Relaxed structures from a DFT study of a free-standing (001) film of 6 cation layers cut from monoclinic (P21/c) ZrO2; with 2 NH3 taken up on each face per 27 Å² cell

They can include metastable forms, forms that only their symmetry keeps from distorting, and reference structures, such as a clean host or a free molecule. Many lattices were held, and may come from another functional. Learned potentials proposed many of the starting structures, and made any amorphous part.

A film (12 H, 4 N, 24 O and 12 Zr atoms), relaxed in r2SCAN+rVV10:
52
Lattice="5.1297 0 0 0 5.2336 0 0 0 33" pbc="T T F"
H 2.693 1.529 7.01
H 2.145 5.216 7.071
N 2.158 0.869 7.562
H 1.189 1.184 7.679
H 4.427 3.981 7.662
H 3.211 3.082 8.297
N 3.903 3.792 8.51
O 4.697 1.198 8.907
H 0.604 5.177 9.218
O 1.225 4.447 9.493
Zr 3.116 0.261 9.759
Zr 0.078 2.76 10.149
O 1.919 1.86 10.334
O 3.672 4 11.16
O 4.16 1.294 11.429
O 0.823 3.428 12.127
Zr 2.579 2.425 12.371
Zr 4.824 5.012 12.794
O 1.455 0.824 13.012
O 3.245 3.884 13.781
O 3.74 1.357 14.006
O 0.416 4.413 14.739
Zr 2.177 0.226 14.983
Zr 4.398 2.836 15.404
O 1.028 1.797 15.644
O 2.828 3.974 16.391
O 3.325 1.269 16.612
O 5.125 3.445 17.358
Zr 1.755 2.407 17.599
Zr 3.975 5.017 18.019
O 0.606 0.829 18.264
O 2.412 3.885 18.997
O 2.907 1.358 19.223
O 4.697 4.417 19.99
Zr 1.328 0.23 20.209
Zr 3.573 2.817 20.633
O 0.198 1.813 20.877
O 1.991 3.947 21.575
O 2.479 1.24 21.844
O 4.232 3.381 22.669
Zr 0.944 2.479 22.855
Zr 3.035 4.978 23.244
O 4.925 0.793 23.512
H 0.417 0.063 23.786
O 1.454 4.04 24.097
N 2.247 1.445 24.494
H 2.939 2.154 24.71
H 1.722 1.254 25.342
H 4.959 4.05 25.324
N 3.992 4.367 25.441
H 4.005 0.019 25.934
H 3.454 3.707 25.99

A film (12 H, 4 N, 24 O and 12 Zr atoms), relaxed in r2SCAN+rVV10:
52
Lattice="5.1297 0 0 0 5.2336 0 0 0 32.9" pbc="T T F"
H 2.694 1.522 6.978
H 2.141 5.21 7.041
N 2.156 0.864 7.53
H 1.188 1.181 7.647
H 4.423 3.976 7.629
H 3.207 3.078 8.267
N 3.899 3.788 8.478
O 4.694 1.195 8.873
H 0.6 5.174 9.186
O 1.221 4.444 9.461
Zr 3.113 0.258 9.726
Zr 0.075 2.757 10.116
O 1.916 1.857 10.3
O 3.669 3.997 11.127
O 4.157 1.291 11.395
O 0.819 3.425 12.096
Zr 2.576 2.424 12.337
Zr 4.82 5.01 12.761
O 1.452 0.821 12.977
O 3.239 3.885 13.748
O 3.736 1.358 13.97
O 0.409 4.418 14.709
Zr 2.171 0.227 14.949
Zr 4.392 2.837 15.371
O 1.025 1.804 15.606
O 2.821 3.978 16.359
O 3.319 1.272 16.573
O 5.113 3.442 17.33
Zr 1.748 2.409 17.562
Zr 3.971 5.027 17.982
O 0.607 0.822 18.216
O 2.402 3.892 18.966
O 2.901 1.367 19.18
O 4.685 4.435 19.956
Zr 1.326 0.225 20.172
Zr 3.551 2.841 20.593
O 0.195 1.824 20.822
O 1.996 3.978 21.563
O 2.487 1.265 21.785
O 4.245 3.409 22.615
Zr 0.896 2.386 22.805
Zr 3.164 5.059 23.166
O 4.922 0.809 23.421
H 0.751 4.797 23.895
O 1.395 4.061 24.119
N 2.266 1.476 24.445
H 2.977 2.162 24.677
H 1.732 1.275 25.283
H 4.783 3.896 25.425
N 3.889 4.385 25.419
H 4.022 0.05 25.869
H 3.175 3.871 25.922

A film (12 H, 4 N, 24 O and 12 Zr atoms), relaxed in r2SCAN+rVV10:
52
Lattice="5.1297 0 0 0 5.2336 0 0 0 32.9" pbc="T T F"
H 2.963 1.363 6.993
H 2.115 5.184 7.05
N 2.25 0.85 7.497
H 1.356 1.34 7.491
H 4.408 3.961 7.633
H 3.164 3.073 8.242
N 3.874 3.761 8.473
O 4.745 1.176 8.797
H 0.259 0.44 9.021
O 1.218 4.43 9.497
Zr 2.976 0.179 9.751
Zr 0.114 2.851 10.112
O 1.896 1.83 10.3
O 3.654 3.973 11.131
O 4.145 1.26 11.353
O 0.815 3.411 12.096
Zr 2.591 2.397 12.324
Zr 4.816 5.014 12.744
O 1.459 0.8 12.958
O 3.242 3.87 13.737
O 3.742 1.346 13.949
O 0.406 4.418 14.702
Zr 2.173 0.21 14.934
Zr 4.399 2.828 15.354
O 1.035 1.798 15.583
O 2.826 3.966 16.344
O 3.326 1.259 16.553
O 5.119 3.428 17.314
Zr 1.755 2.398 17.544
Zr 3.979 5.015 17.964
O 0.615 0.809 18.196
O 2.409 3.881 18.949
O 2.909 1.356 19.162
O 4.693 4.426 19.938
Zr 1.334 0.215 20.154
Zr 3.559 2.831 20.575
O 0.204 1.816 20.803
O 2.004 3.969 21.545
O 2.495 1.256 21.767
O 4.254 3.401 22.597
Zr 0.905 2.379 22.786
Zr 3.173 5.051 23.147
O 4.931 0.8 23.402
H 0.761 4.79 23.876
O 1.404 4.054 24.1
N 2.276 1.47 24.425
H 2.986 2.157 24.656
H 1.741 1.27 25.264
H 4.791 3.888 25.407
N 3.899 4.382 25.4
H 4.039 0.048 25.845
H 3.184 3.873 25.907
